Relaxed structures from a DFT study of Mn on Al's site at the 1/2⟨110⟩ edge dislocation in Al (Fm-3m)

They can include metastable forms and reference structures, such as a clean host or a free molecule. Learned potentials proposed many of the starting structures, and made any amorphous part.

The defect in the dipole's cell (Al743Mn, net moment 1 μB), relaxed in PBEsol with the first 504 atoms held:
744
Lattice="44.2214 0 0 0.0733 27.8419 2.4589 0 0 9.8355" pbc="T T T"
Al 5.705 1.381 0.748
Al 17.616 1.38 0.744
Al 8.663 1.494 0.717
Al 11.652 1.538 0.703
Al 14.649 1.497 0.713
Al 38.201 0.826 0.834
Al 41.128 0.952 0.814
Al 23.516 1.069 0.798
Al 44.054 1.094 0.795
Al 2.763 1.239 0.775
Al 20.571 1.227 0.774
Al 29.549 7.71 0.784
Al 32.38 7.662 0.786
Al 35.214 7.672 0.785
Al 38.047 7.735 0.78
Al 26.724 7.805 0.781
Al 40.875 7.838 0.775
Al 23.913 7.932 0.781
Al 43.688 7.966 0.775
Al 2.254 8.104 0.787
Al 21.132 8.079 0.795
Al 18.395 8.247 0.841
Al 4.997 8.258 0.827
Al 7.69 8.405 0.917
Al 15.707 8.394 0.939
Al 10.361 8.413 1.019
Al 13.035 8.398 1.031
Al 7.086 3.719 1.524
Al 16.238 3.718 1.517
Al 10.112 3.793 1.476
Al 13.195 3.79 1.47
Al 33.798 3.027 1.644
Al 27.994 3.139 1.628
Al 30.898 3.052 1.641
Al 36.697 3.073 1.636
Al 39.597 3.172 1.621
Al 25.085 3.265 1.61
Al 42.499 3.298 1.605
Al 1.188 3.435 1.587
Al 22.164 3.411 1.589
Al 4.118 3.578 1.564
Al 19.221 3.568 1.561
Al 36.602 10.023 1.591
Al 39.405 10.11 1.591
Al 42.198 10.234 1.595
Al 0.751 10.38 1.605
Al 22.637 10.352 1.61
Al 3.505 10.539 1.625
Al 19.889 10.521 1.634
Al 41.995 17.297 1.618
Al 0.529 17.454 1.637
Al 3.306 17.599 1.646
Al 6.101 17.719 1.649
Al 17.312 17.719 1.646
Al 8.904 17.8 1.65
Al 11.71 17.828 1.65
Al 14.514 17.8 1.649
Al 6.241 10.697 1.658
Al 17.155 10.689 1.668
Al 8.977 10.79 1.696
Al 11.7 10.8 1.716
Al 14.421 10.78 1.704
Al 11.655 6.036 2.095
Al 8.524 6.027 2.199
Al 14.783 6.018 2.173
Al 5.454 5.922 2.335
Al 17.883 5.912 2.322
Al 32.364 5.342 2.441
Al 29.497 5.393 2.436
Al 35.23 5.352 2.439
Al 38.097 5.42 2.431
Al 26.625 5.492 2.425
Al 40.967 5.527 2.42
Al 23.745 5.62 2.411
Al 43.842 5.652 2.407
Al 2.512 5.784 2.388
Al 20.845 5.761 2.386
Al 40.745 12.508 2.413
Al 43.51 12.657 2.426
Al 2.047 12.819 2.445
Al 1.468 26.739 2.443
Al 4.394 26.88 2.424
Al 19.069 26.879 2.423
Al 7.321 27.003 2.404
Al 16.133 27.007 2.401
Al 4.802 12.976 2.467
Al 18.598 12.964 2.473
Al 7.563 13.094 2.491
Al 10.326 13.146 2.512
Al 13.083 13.143 2.515
Al 15.841 13.085 2.497
Al 43.249 19.729 2.456
Al 1.818 19.867 2.466
Al 4.633 19.992 2.464
Al 7.463 20.091 2.46
Al 10.297 20.148 2.455
Al 13.13 20.15 2.454
Al 15.961 20.096 2.456
Al 39.82 26.451 2.488
Al 42.76 26.595 2.463
Al 22.045 1.147 3.245
Al 1.297 1.166 3.244
Al 4.233 1.311 3.221
Al 19.095 1.305 3.219
Al 7.181 1.444 3.191
Al 16.135 1.446 3.186
Al 10.153 1.526 3.166
Al 13.155 1.528 3.164
Al 30.964 7.679 3.245
Al 33.797 7.66 3.245
Al 36.631 7.697 3.241
Al 28.135 7.753 3.241
Al 39.463 7.782 3.236
Al 25.316 7.866 3.239
Al 42.284 7.9 3.233
Al 0.865 8.034 3.237
Al 22.517 8.003 3.244
Al 42.077 14.936 3.246
Al 36.736 0.776 3.302
Al 39.665 0.886 3.283
Al 42.591 1.023 3.263
Al 3.632 8.179 3.261
Al 19.757 8.16 3.271
Al 6.349 8.34 3.325
Al 17.047 8.333 3.343
Al 0.611 15.098 3.266
Al 3.373 15.255 3.282
Al 6.145 15.385 3.292
Al 17.263 15.379 3.293
Al 8.927 15.467 3.3
Al 11.709 15.494 3.305
Al 14.488 15.464 3.302
Al 41.551 21.98 3.324
Al 0.233 22.114 3.297
Al 3.112 22.243 3.283
Al 5.983 22.359 3.272
Al 8.851 22.444 3.263
Al 14.583 22.448 3.261
Al 17.453 22.364 3.269
Al 11.717 22.477 3.258
Al 9.027 8.428 3.433
Al 11.697 8.394 3.499
Al 14.37 8.41 3.452
Al 11.652 3.796 3.923
Al 2.65 3.506 4.036
Al 20.697 3.488 4.035
Al 17.735 3.647 4
Al 5.596 3.651 4.005
Al 8.59 3.769 3.958
Al 14.726 3.768 3.95
Al 38.005 10.061 4.05
Al 32.348 3.03 4.102
Al 35.247 3.042 4.1
Al 29.447 3.089 4.094
Al 38.147 3.118 4.088
Al 26.541 3.199 4.078
Al 41.047 3.233 4.072
Al 23.627 3.337 4.059
Al 43.952 3.366 4.055
Al 40.803 10.168 4.051
Al 43.587 10.305 4.057
Al 21.261 10.434 4.079
Al 2.13 10.458 4.072
Al 4.874 10.62 4.099
Al 18.521 10.609 4.109
Al 15.787 10.747 4.146
Al 7.609 10.757 4.136
Al 43.371 17.377 4.088
Al 1.915 17.529 4.102
Al 4.702 17.663 4.107
Al 7.502 17.765 4.108
Al 10.307 17.821 4.109
Al 13.113 17.821 4.108
Al 15.914 17.766 4.107
Al 42.873 24.327 4.119
Al 1.567 24.467 4.101
Al 4.472 24.598 4.084
Al 18.979 24.6 4.082
Al 7.372 24.71 4.068
Al 16.072 24.715 4.065
Al 10.271 24.779 4.057
Al 13.17 24.782 4.056
Al 10.341 10.801 4.169
Al 13.059 10.794 4.173
Al 10.096 6.039 4.586
Al 13.213 6.032 4.57
Al 6.968 5.985 4.738
Al 16.353 5.978 4.715
Al 19.376 5.836 4.822
Al 3.973 5.853 4.828
Al 11.724 27.094 4.846
Al 33.797 5.339 4.899
Al 28.062 5.438 4.89
Al 30.931 5.361 4.898
Al 36.663 5.38 4.894
Al 39.532 5.47 4.885
Al 25.187 5.554 4.878
Al 42.403 5.588 4.873
Al 1.063 5.718 4.858
Al 22.299 5.689 4.859
Al 39.358 12.445 4.867
Al 42.129 12.58 4.878
Al 0.669 12.738 4.894
Al 3.424 12.899 4.914
Al 19.973 12.884 4.919
Al 6.181 13.042 4.938
Al 17.221 13.032 4.944
Al 41.868 19.656 4.902
Al 0.419 19.799 4.922
Al 3.223 19.931 4.925
Al 6.047 20.046 4.921
Al 17.374 20.05 4.917
Al 8.88 20.126 4.916
Al 14.546 20.129 4.914
Al 11.713 20.156 4.913
Al 41.292 26.522 4.933
Al 44.226 26.667 4.911
Al 2.931 26.811 4.892
Al 20.538 26.804 4.893
Al 5.857 26.946 4.872
Al 17.601 26.947 4.871
Al 8.787 27.05 4.854
Al 14.664 27.054 4.852
Al 8.945 13.128 4.961
Al 14.462 13.121 4.967
Al 11.705 13.151 4.976
Al 8.663 1.494 5.635
Al 11.652 1.538 5.621
Al 14.649 1.497 5.631
Al 41.128 0.952 5.732
Al 23.516 1.069 5.716
Al 44.054 1.094 5.713
Al 2.763 1.239 5.692
Al 20.571 1.227 5.692
Al 5.705 1.381 5.666
Al 17.616 1.38 5.662
Al 29.549 7.71 5.702
Al 32.38 7.662 5.704
Al 35.214 7.672 5.702
Al 38.047 7.735 5.698
Al 26.724 7.805 5.698
Al 40.875 7.838 5.693
Al 23.913 7.932 5.698
Al 43.688 7.966 5.693
Al 2.254 8.104 5.704
Al 21.132 8.079 5.712
Al 4.997 8.258 5.745
Al 40.7 14.858 5.694
Al 43.454 15.017 5.716
Al 1.99 15.178 5.734
Al 4.758 15.325 5.746
Al 18.647 15.317 5.747
Al 1.674 22.179 5.749
Al 4.548 22.304 5.736
Al 7.418 22.407 5.726
Al 16.018 22.412 5.723
Al 10.284 22.468 5.719
Al 13.15 22.47 5.718
Al 38.201 0.826 5.752
Al 18.395 8.247 5.759
Al 7.69 8.405 5.835
Al 7.536 15.433 5.756
Al 15.876 15.428 5.757
Al 10.318 15.488 5.762
Al 13.099 15.486 5.763
Al 43.008 22.048 5.767
Al 10.361 8.413 5.937
Al 13.035 8.397 5.948
Al 15.707 8.394 5.856
Al 7.086 3.719 6.442
Al 16.238 3.718 6.435
Al 10.112 3.792 6.393
Al 13.195 3.789 6.388
Al 27.994 3.139 6.546
Al 39.597 3.172 6.539
Al 25.085 3.265 6.528
Al 42.499 3.298 6.522
Al 1.188 3.435 6.505
Al 22.164 3.411 6.507
Al 4.118 3.578 6.481
Al 19.221 3.568 6.479
Al 36.602 10.023 6.508
Al 39.405 10.11 6.509
Al 42.198 10.234 6.512
Al 0.751 10.38 6.522
Al 22.637 10.352 6.528
Al 3.505 10.539 6.543
Al 41.995 17.297 6.536
Al 5.922 24.658 6.534
Al 17.525 24.662 6.532
Al 8.822 24.752 6.52
Al 11.72 24.79 6.514
Al 14.621 24.756 6.518
Al 33.798 3.027 6.561
Al 30.898 3.052 6.558
Al 36.697 3.073 6.554
Al 19.889 10.521 6.552
Al 6.241 10.697 6.576
Al 17.155 10.689 6.586
Al 8.977 10.79 6.614
Al 11.7 10.8 6.634
Al 14.421 10.78 6.622
Al 0.529 17.454 6.555
Al 3.306 17.599 6.564
Al 6.101 17.719 6.567
Al 17.312 17.719 6.564
Al 8.904 17.8 6.567
Al 11.71 17.828 6.567
Al 14.514 17.8 6.566
Al 41.407 24.255 6.591
Al 0.112 24.398 6.568
Al 3.02 24.534 6.551
Al 11.655 6.036 7.013
Al 8.525 6.027 7.116
Al 14.782 6.018 7.09
Al 17.883 5.912 7.24
Al 38.097 5.42 7.349
Al 26.625 5.492 7.343
Al 40.967 5.527 7.338
Al 23.745 5.62 7.328
Al 43.842 5.652 7.325
Al 2.512 5.784 7.306
Al 20.845 5.761 7.304
Al 5.454 5.922 7.253
Al 40.745 12.508 7.331
Al 43.51 12.657 7.344
Al 4.394 26.88 7.342
Al 19.069 26.879 7.341
Al 7.321 27.003 7.321
Al 16.133 27.007 7.319
Al 10.255 27.081 7.307
Al 13.195 27.084 7.307
Al 32.364 5.342 7.358
Al 29.497 5.393 7.354
Al 35.23 5.352 7.356
Al 2.047 12.819 7.362
Al 4.802 12.976 7.385
Al 18.598 12.964 7.391
Al 7.563 13.094 7.408
Al 10.326 13.146 7.43
Al 13.083 13.143 7.433
Al 15.841 13.085 7.415
Al 43.249 19.729 7.374
Al 1.818 19.867 7.383
Al 4.633 19.992 7.382
Al 7.463 20.091 7.377
Al 10.297 20.148 7.373
Al 13.13 20.15 7.372
Al 15.961 20.096 7.374
Al 39.82 26.451 7.406
Al 42.76 26.595 7.38
Al 1.468 26.739 7.361
Al 4.233 1.311 8.139
Al 19.095 1.305 8.136
Al 7.181 1.444 8.108
Al 16.135 1.446 8.104
Al 10.153 1.526 8.083
Al 13.154 1.528 8.081
Al 36.736 0.776 8.219
Al 39.665 0.886 8.2
Al 42.591 1.023 8.18
Al 22.045 1.147 8.163
Al 1.297 1.166 8.161
Al 30.964 7.68 8.162
Al 33.797 7.66 8.162
Al 36.631 7.697 8.159
Al 28.135 7.753 8.158
Al 39.463 7.782 8.153
Al 25.316 7.866 8.156
Al 42.284 7.9 8.15
Al 0.865 8.034 8.155
Al 22.518 8.003 8.161
Al 3.632 8.179 8.178
Al 19.757 8.159 8.188
Al 6.349 8.34 8.242
Al 42.077 14.936 8.164
Al 0.611 15.098 8.184
Al 3.373 15.255 8.199
Al 6.145 15.385 8.21
Al 17.263 15.379 8.211
Al 8.927 15.467 8.218
Al 11.709 15.494 8.223
Al 14.488 15.464 8.22
Al 41.551 21.98 8.242
Al 0.233 22.114 8.215
Al 3.112 22.243 8.201
Al 5.983 22.359 8.19
Al 8.851 22.444 8.18
Al 14.583 22.448 8.178
Al 17.453 22.364 8.187
Al 11.717 22.477 8.176
Al 17.047 8.334 8.26
Al 9.026 8.428 8.35
Al 11.697 8.394 8.416
Al 14.37 8.41 8.369
Al 11.652 3.796 8.841
Al 17.735 3.647 8.917
Al 5.597 3.651 8.922
Al 8.59 3.769 8.875
Al 14.726 3.768 8.867
Al 32.348 3.03 9.02
Al 35.247 3.042 9.017
Al 29.447 3.089 9.011
Al 38.147 3.118 9.005
Al 26.541 3.199 8.996
Al 41.047 3.233 8.989
Al 23.627 3.337 8.976
Al 43.952 3.366 8.972
Al 2.649 3.506 8.953
Al 20.697 3.488 8.953
Al 38.005 10.061 8.967
Al 40.803 10.168 8.969
Al 43.587 10.305 8.975
Al 21.261 10.434 8.996
Al 2.13 10.458 8.99
Al 4.874 10.62 9.017
Al 18.522 10.609 9.026
Al 43.371 17.377 9.005
Al 1.915 17.529 9.019
Al 4.702 17.663 9.024
Al 7.502 17.765 9.025
Al 10.307 17.821 9.026
Al 13.113 17.821 9.025
Al 15.914 17.766 9.024
Al 42.874 24.327 9.037
Al 1.567 24.467 9.018
Al 4.472 24.598 9.001
Al 18.979 24.6 8.999
Al 7.372 24.71 8.985
Al 16.072 24.715 8.983
Al 10.271 24.779 8.975
Al 13.17 24.782 8.974
Al 15.787 10.747 9.063
Al 7.609 10.757 9.053
Al 10.341 10.801 9.086
Al 13.059 10.794 9.09
Al 10.095 6.039 9.503
Al 13.213 6.032 9.488
Al 16.352 5.978 9.631
Al 19.376 5.836 9.739
Al 3.973 5.853 9.745
Al 6.968 5.985 9.654
Al 33.797 5.339 9.816
Al 28.062 5.438 9.807
Al 30.931 5.361 9.815
Al 36.663 5.38 9.811
Al 39.532 5.47 9.802
Al 25.187 5.554 9.795
Al 42.403 5.588 9.79
Al 1.063 5.718 9.775
Al 22.299 5.689 9.777
Al 39.358 12.445 9.784
Al 42.129 12.58 9.795
Al 0.669 12.738 9.811
Al 3.424 12.899 9.832
Al 19.973 12.884 9.837
Al 41.868 19.656 9.819
Al 0.419 19.799 9.839
Al 3.223 19.932 9.842
Al 6.047 20.046 9.838
Al 17.374 20.05 9.834
Al 8.88 20.126 9.833
Al 14.546 20.129 9.831
Al 11.713 20.156 9.83
Al 44.226 26.667 9.828
Al 2.931 26.811 9.81
Al 20.538 26.804 9.81
Al 5.857 26.946 9.79
Al 17.601 26.948 9.788
Al 8.787 27.05 9.771
Al 11.724 27.094 9.764
Al 14.664 27.054 9.77
Al 6.181 13.042 9.855
Al 17.221 13.032 9.861
Al 8.945 13.128 9.878
Al 14.462 13.122 9.884
Al 11.705 13.151 9.893
Al 41.292 26.522 9.85
Al 40.7 14.858 10.611
Al 43.454 15.017 10.633
Al 7.418 22.407 10.643
Al 16.018 22.412 10.64
Al 10.284 22.468 10.636
Al 13.15 22.47 10.635
Al 1.99 15.178 10.651
Al 4.758 15.325 10.664
Al 18.647 15.317 10.664
Al 7.536 15.433 10.673
Al 15.876 15.428 10.674
Al 10.318 15.488 10.68
Al 13.099 15.486 10.681
Al 43.008 22.048 10.684
Al 1.674 22.179 10.666
Al 4.548 22.304 10.654
Al 17.525 24.662 11.449
Al 8.822 24.751 11.437
Al 11.72 24.79 11.431
Al 14.621 24.756 11.435
Al 41.407 24.255 11.508
Al 0.112 24.398 11.485
Al 3.02 24.534 11.468
Al 5.922 24.658 11.452
Al 10.255 27.081 12.225
Al 13.195 27.084 12.224
Al 32.323 0.714 0.848
Al 35.259 0.732 0.847
Al 29.396 0.787 0.834
Al 26.463 0.912 0.814
Al 33.77 17.024 1.544
Al 30.988 10.011 1.594
Al 33.794 9.991 1.591
Al 28.197 10.088 1.596
Al 25.409 10.21 1.598
Al 36.508 17.037 1.557
Al 31.058 17.102 1.567
Al 39.252 17.14 1.59
Al 28.38 17.207 1.585
Al 25.646 17.304 1.622
Al 22.883 17.454 1.632
Al 20.105 17.597 1.643
Al 35.08 19.393 2.24
Al 32.354 19.461 2.223
Mn 29.807 19.287 2.311
Al 37.778 19.427 2.347
Al 32.4 12.33 2.399
Al 35.185 12.332 2.398
Al 29.628 12.412 2.402
Al 37.969 12.396 2.403
Al 26.863 12.496 2.414
Al 24.099 12.635 2.426
Al 21.349 12.802 2.449
Al 27.248 19.589 2.409
Al 40.489 19.581 2.423
Al 24.426 19.727 2.448
Al 22.007 26.727 2.444
Al 21.616 19.865 2.461
Al 18.792 19.993 2.46
Al 33.856 26.249 2.524
Al 30.871 26.266 2.521
Al 36.858 26.331 2.514
Al 27.924 26.393 2.488
Al 24.953 26.572 2.466
Al 31.042 14.728 3.198
Al 33.802 14.659 3.192
Al 36.559 14.695 3.204
Al 28.288 14.821 3.218
Al 39.32 14.792 3.224
Al 25.526 14.91 3.241
Al 30.857 0.743 3.303
Al 33.791 0.712 3.31
Al 27.928 0.847 3.28
Al 24.992 0.989 3.263
Al 22.785 15.086 3.264
Al 20.03 15.248 3.281
Al 26.144 21.956 3.316
Al 23.218 22.106 3.293
Al 20.329 22.243 3.279
Al 29.202 21.631 3.402
Al 38.578 21.845 3.401
Al 35.477 21.772 3.547
Al 32.43 21.809 3.639
Al 35.199 9.999 4.049
Al 32.459 17.01 4.004
Al 35.16 17.01 4.007
Al 29.728 17.139 3.959
Al 37.887 17.077 4.031
Al 29.591 10.041 4.051
Al 32.393 9.99 4.051
Al 26.798 10.14 4.055
Al 24.02 10.277 4.062
Al 26.961 17.168 4.06
Al 40.623 17.219 4.064
Al 24.243 17.366 4.087
Al 21.491 17.528 4.097
Al 18.709 17.663 4.104
Al 27.818 24.097 4.128
Al 39.932 24.184 4.149
Al 24.829 24.304 4.118
Al 21.894 24.458 4.097
Al 30.772 23.971 4.19
Al 33.922 24.031 4.235
Al 36.943 24.058 4.19
Al 31.086 19.472 4.572
Al 33.763 19.417 4.663
Al 36.443 19.389 4.748
Al 28.473 19.405 4.778
Al 31.014 12.345 4.854
Al 33.794 12.322 4.857
Al 28.242 12.429 4.861
Al 36.579 12.356 4.861
Al 25.476 12.558 4.88
Al 22.722 12.717 4.898
Al 39.135 19.498 4.851
Al 25.789 19.63 4.888
Al 23.011 19.798 4.915
Al 20.203 19.932 4.919
Al 26.447 26.475 4.924
Al 23.482 26.647 4.91
Al 29.394 26.336 4.961
Al 32.36 26.255 4.987
Al 35.38 26.3 4.992
Al 38.344 26.388 4.962
Al 26.46 0.918 5.731
Al 29.662 14.723 5.658
Al 32.423 14.663 5.652
Al 35.183 14.667 5.657
Al 37.943 14.735 5.674
Al 26.902 14.834 5.693
Al 24.154 14.999 5.716
Al 21.406 15.167 5.733
Al 21.773 22.176 5.744
Al 18.892 22.305 5.732
Al 32.324 0.716 5.768
Al 35.263 0.733 5.766
Al 29.393 0.786 5.754
Al 27.669 21.843 5.805
Al 40.078 21.911 5.812
Al 24.684 22.026 5.754
Al 37.03 21.796 5.933
Al 30.752 21.764 6.013
Al 33.925 21.771 6.091
Al 31.079 17.047 6.408
Al 30.99 10.011 6.51
Al 33.795 9.987 6.509
Al 28.194 10.088 6.512
Al 25.407 10.203 6.517
Al 33.8 17.006 6.458
Al 36.519 17.033 6.476
Al 28.352 17.117 6.459
Al 39.256 17.14 6.508
Al 25.618 17.282 6.54
Al 20.434 24.531 6.548
Al 22.873 17.449 6.554
Al 20.101 17.596 6.559
Al 29.285 24.066 6.632
Al 38.44 24.114 6.623
Al 26.311 24.218 6.568
Al 23.354 24.384 6.562
Al 32.331 23.988 6.677
Al 35.425 24.023 6.69
Al 32.441 19.418 7.095
Al 29.795 19.397 7.233
Al 35.114 19.39 7.161
Al 32.403 12.323 7.317
Al 35.186 12.33 7.317
Al 29.626 12.383 7.319
Al 37.969 12.395 7.324
Al 26.857 12.483 7.333
Al 24.099 12.638 7.347
Al 37.791 19.426 7.266
Al 40.495 19.579 7.341
Al 21.348 12.803 7.368
Al 27.129 19.555 7.357
Al 24.392 19.724 7.372
Al 21.603 19.865 7.379
Al 18.791 19.994 7.378
Al 30.875 26.286 7.442
Al 36.861 26.332 7.44
Al 27.913 26.413 7.402
Al 24.958 26.569 7.371
Al 22.007 26.727 7.359
Al 33.865 26.258 7.454
Al 31.04 14.679 8.108
Al 33.8 14.657 8.106
Al 36.559 14.698 8.123
Al 28.278 14.763 8.136
Al 39.321 14.792 8.142
Al 30.859 0.744 8.222
Al 33.795 0.713 8.227
Al 27.928 0.847 8.203
Al 24.987 0.993 8.184
Al 25.534 14.929 8.165
Al 22.786 15.092 8.185
Al 20.03 15.247 8.199
Al 26.114 21.974 8.22
Al 23.21 22.111 8.207
Al 20.327 22.243 8.199
Al 38.579 21.848 8.314
Al 29.125 21.81 8.356
Al 35.45 21.765 8.494
Al 32.238 21.716 8.559
Al 29.709 17.031 8.882
Al 32.426 16.994 8.912
Al 35.141 17.018 8.925
Al 29.591 10.043 8.97
Al 32.391 9.996 8.97
Al 35.199 9.999 8.968
Al 26.8 10.146 8.974
Al 24.021 10.278 8.98
Al 37.881 17.078 8.953
Al 27.009 17.217 8.987
Al 40.622 17.218 8.982
Al 24.268 17.381 9.013
Al 21.496 17.526 9.017
Al 18.712 17.663 9.022
Al 24.814 24.32 9.024
Al 21.888 24.463 9.015
Al 30.779 24.002 9.122
Al 36.943 24.052 9.111
Al 27.77 24.16 9.055
Al 39.931 24.185 9.064
Al 33.844 23.972 9.153
Al 33.76 19.412 9.584
Al 31.104 19.289 9.68
Al 36.44 19.388 9.676
Al 33.791 12.327 9.777
Al 28.245 12.437 9.789
Al 31.011 12.355 9.778
Al 36.576 12.36 9.779
Al 25.479 12.568 9.799
Al 22.724 12.722 9.815
Al 39.134 19.499 9.767
Al 25.801 19.668 9.827
Al 23.015 19.797 9.837
Al 20.204 19.931 9.839
Al 23.477 26.652 9.826
Al 28.529 19.507 9.855
Al 29.392 26.335 9.889
Al 32.361 26.255 9.911
Al 35.36 26.277 9.904
Al 38.342 26.387 9.88
Al 26.428 26.495 9.851
Al 32.416 14.672 10.572
Al 35.172 14.678 10.572
Al 37.939 14.737 10.591
Al 29.663 14.772 10.594
Al 26.911 14.856 10.613
Al 24.165 15.013 10.631
Al 21.409 15.17 10.65
Al 27.559 21.916 10.712
Al 40.08 21.912 10.727
Al 24.65 22.05 10.672
Al 21.77 22.176 10.663
Al 18.89 22.305 10.65
Al 37.048 21.798 10.847
Al 30.596 21.599 10.93
Al 33.871 21.754 10.993
Al 29.288 24 11.543
Al 38.448 24.117 11.545
Al 26.285 24.242 11.508
Al 23.352 24.391 11.482
Al 20.434 24.531 11.467
Al 32.273 23.942 11.59
Al 35.422 24.011 11.585
